Trigonal Cd2Al2Te5 from first principles

This crystal was modelled from Ca2Al2Se5 (P-3m1; itself a constructed crystal) by replacing Se by Te, then replacing Ca by Cd.

Method
The geometry is from r2SCAN+D3(BJ) (VASP, 450 eV cutoff) under symmetry constraints. Single-point runs followed with the hybrid HSE06+D3(BJ) (VASP). Values from rev-vdW-DF2 (VASP) follow a separate relaxation.

Computing times, on virtual CPUs of a shared Intel Xeon server
Method | k-points | One run
r2SCAN+D3(BJ) (VASP) | 8×8×2 | not given
r2SCAN+D3(BJ) (GPAW) | 8×8×2 | 8.9 min on 6 CPUs
rev-vdW-DF2 (VASP) | 8×8×2 | not given
r2SCAN (GPAW) | 8×8×2 | 4.1 min on 4 CPUs
MN15-L (VASP) | 8×8×2 | not given
HSE06+D3(BJ) (VASP) | 8×8×2 | not given
HSE12s (VASP) | 5×5×1 | not given
One run is the wall time to compute the 9-atom cell from scratch, at fixed geometry with those k-points, plus any analysis of its bands, orbitals and charges, which differs between methods. HSE06+D3(BJ) (VASP) takes its exact exchange from every second k-point along each axis.

Spin-orbit coupling is left out of the properties listed below, though the crystal holds Te.

Structure
The crystal is trigonal (P-3m1). Its primitive cell in POSCAR format:
Cd2Al2Te5
1.0
2.1294 -3.6883 0
2.1294 3.6883 0
0 0 17.5871
Al Cd Te
2 2 5
Direct
0.3333 0.6667 0.6658
0.6667 0.3333 0.3342
0.3333 0.6667 0.1009
0.6667 0.3333 0.8991
0 0 0
0.3333 0.6667 0.3997
0.6667 0.3333 0.6003
0.3333 0.6667 0.809
0.6667 0.3333 0.191

Properties
Property | Method and value
Band gap (eV) | r2SCAN+D3(BJ) gives 0.32, HSE06+D3(BJ) gives 0.64, rev-vdW-DF2 gives 0.00
Formation energy (eV/atom) | r2SCAN+D3(BJ) gives −0.442, rev-vdW-DF2 gives −0.334
Volume per atom (Å³) | r2SCAN+D3(BJ) gives 30.70, rev-vdW-DF2 gives 31.07
Harmonic-mean electron mass (m_e) | r2SCAN+D3(BJ) gives 0.256
Harmonic-mean hole mass (m_e) | r2SCAN+D3(BJ) gives 0.50

In r2SCAN+D3(BJ) the gap is indirect; the valence edge is mainly Te p.

Stability
At 0 K, the machine-learned potential MACE-MPA-0+D3(BJ) finds a vibration that is very soft or unstable.